Relaxed surfaces of Co7NiGe16 (Fm-3m)

Miller indices refer to the conventional cell with roughly a = 11.0 Å. A slab's termination, or an adsorbate's site, needn't be the most stable one. Unless it was free, the lattice is the bulk crystal's, which may come from another functional.

A (111) slab (14 Co, 32 Ge and 2 Ni atoms), relaxed in r2SCAN with the first 24 atoms held:
48
Lattice="7.9286 0 0 -3.9643 6.8664 0 0 0 25.3551" pbc="T T F"
Ge 0 2.244 5.824
Ge 3.964 2.289 5.847
Ge -2.021 5.744 5.824
Ge 2.021 5.744 5.824
Co 1.985 1.146 6.612
Co 5.943 1.146 6.612
Ni 0 4.578 6.59
Co 3.964 4.574 6.612
Ge 0 0 7.389
Ge 3.964 0.007 7.381
Ge 1.988 3.43 7.381
Ge 5.941 3.43 7.381
Ge 1.979 1.143 9.005
Ge 5.949 1.143 9.005
Ge 0 4.578 9.026
Ge 3.964 4.581 9.005
Co 0 0 9.813
Co 3.964 0 9.813
Co -1.982 3.433 9.813
Co 1.982 3.433 9.813
Ge 0 2.285 10.621
Ge 3.964 2.289 10.601
Ge -1.985 5.724 10.621
Ge 1.985 5.724 10.621
Ge 0 0 12.259
Ge -1.965 3.443 12.255
Ge 1.965 3.443 12.255
Ge 0 6.846 12.255
Co 0 2.288 13.047
Ni 3.964 2.289 13.048
Co -1.983 5.723 13.047
Co 1.983 5.723 13.047
Ge 0 4.578 13.849
Ge 1.964 1.134 13.851
Ge 5.964 1.134 13.851
Ge 3.964 4.598 13.851
Ge 0 2.29 15.487
Ge 3.964 2.289 15.521
Ge -1.981 5.722 15.487
Ge 1.981 5.722 15.487
Co 1.983 1.145 16.236
Co 5.945 1.145 16.236
Co 0 4.578 16.241
Co 3.964 4.576 16.236
Ge 0 0 17.012
Ge -1.978 3.435 17.021
Ge 1.978 3.435 17.021
Ge 0 6.862 17.021

A (111) slab with F added as an adsorbate (14 Co, 1 F, 32 Ge and 2 Ni atoms), relaxed in r2SCAN with the first 24 atoms held:
49
Lattice="7.9286 0 0 -3.9643 6.8664 0 0 0 25.3551" pbc="T T F"
Ge 0 2.244 5.824
Ge 3.964 2.289 5.847
Ge -2.021 5.744 5.824
Ge 2.021 5.744 5.824
Co 1.985 1.146 6.612
Co 5.943 1.146 6.612
Ni 0 4.578 6.59
Co 3.964 4.574 6.612
Ge 0 0 7.389
Ge 3.964 0.007 7.381
Ge 1.988 3.43 7.381
Ge 5.941 3.43 7.381
Ge 1.979 1.143 9.005
Ge 5.949 1.143 9.005
Ge 0 4.578 9.026
Ge 3.964 4.581 9.005
Co 0 0 9.813
Co 3.964 0 9.813
Co -1.982 3.433 9.813
Co 1.982 3.433 9.813
Ge 0 2.285 10.621
Ge 3.964 2.289 10.601
Ge -1.985 5.724 10.621
Ge 1.985 5.724 10.621
Ge 1.964 3.445 12.245
Ge 7.924 0.003 12.261
Ge -1.967 3.443 12.254
Ge 0 6.849 12.255
Co -1.986 5.725 13.033
Co -0.007 2.288 13.06
Ni 3.966 2.289 13.06
Co 1.98 5.73 13.06
Ge 1.961 1.144 13.819
Ge 5.964 1.135 13.837
Ge 0.005 4.575 13.81
Ge 3.955 4.597 13.819
Ge -0.011 2.279 15.516
Ge -1.978 5.72 15.464
Ge 1.986 5.74 15.516
Ge 3.981 2.28 15.551
Co 1.989 1.14 16.178
Co 5.95 1.144 16.228
Co 0.001 4.578 16.172
Co 3.971 4.576 16.179
Ge 1.98 3.435 17.003
Ge -1.974 3.458 16.991
Ge -0.017 6.848 16.991
Ge -3.939 6.853 16.986
F 1.977 3.434 18.763

A (111) slab with F added as an adsorbate (14 Co, 1 F, 32 Ge and 2 Ni atoms), relaxed in r2SCAN with the first 24 atoms held:
49
Lattice="7.9286 0 0 -3.9643 6.8664 0 0 0 25.3551" pbc="T T F"
Ge 0 0 5.833
Ge -1.979 3.435 5.824
Ge 1.979 3.435 5.824
Ge 0 6.862 5.824
Co 1.983 1.145 6.607
Co 5.945 1.145 6.607
Co 0 4.578 6.603
Co 3.964 4.576 6.607
Ge 3.964 2.289 7.331
Ge 0 2.29 7.363
Ge -1.981 5.721 7.363
Ge 1.981 5.721 7.363
Ge 1.964 1.134 8.988
Ge 5.965 1.134 8.988
Ge 0 4.578 8.992
Ge 3.964 4.598 8.988
Co 0 2.289 9.805
Ni 3.964 2.289 9.805
Co -1.982 5.722 9.805
Co 1.982 5.722 9.805
Ge 0 0 10.618
Ge -1.964 3.444 10.621
Ge 1.964 3.444 10.621
Ge 0 6.846 10.621
Ge 1.99 5.727 12.243
Ge 0.003 2.285 12.256
Ge 3.96 2.287 12.276
Ge -1.984 5.726 12.256
Co 0.011 0.007 13.04
Co 5.945 3.432 13.018
Co 1.978 3.433 13.057
Co -0.003 6.863 13.057
Ge 1.987 1.147 13.832
Ge 5.948 1.135 13.812
Ge 0.001 4.578 13.787
Ge 3.956 4.583 13.812
Ge 5.937 3.428 15.444
Ge 0.035 0.02 15.474
Ge 3.953 0.012 15.505
Ge 1.987 3.417 15.505
Co 5.951 1.149 16.182
Co 1.997 1.153 16.236
Ni -0.015 4.569 16.199
Co 3.971 4.58 16.182
Ge -0.018 2.247 17.013
Ge 3.988 2.302 16.985
Ge -2.027 5.728 17.013
Ge 2.024 5.746 17.002
F 1.887 5.667 18.755
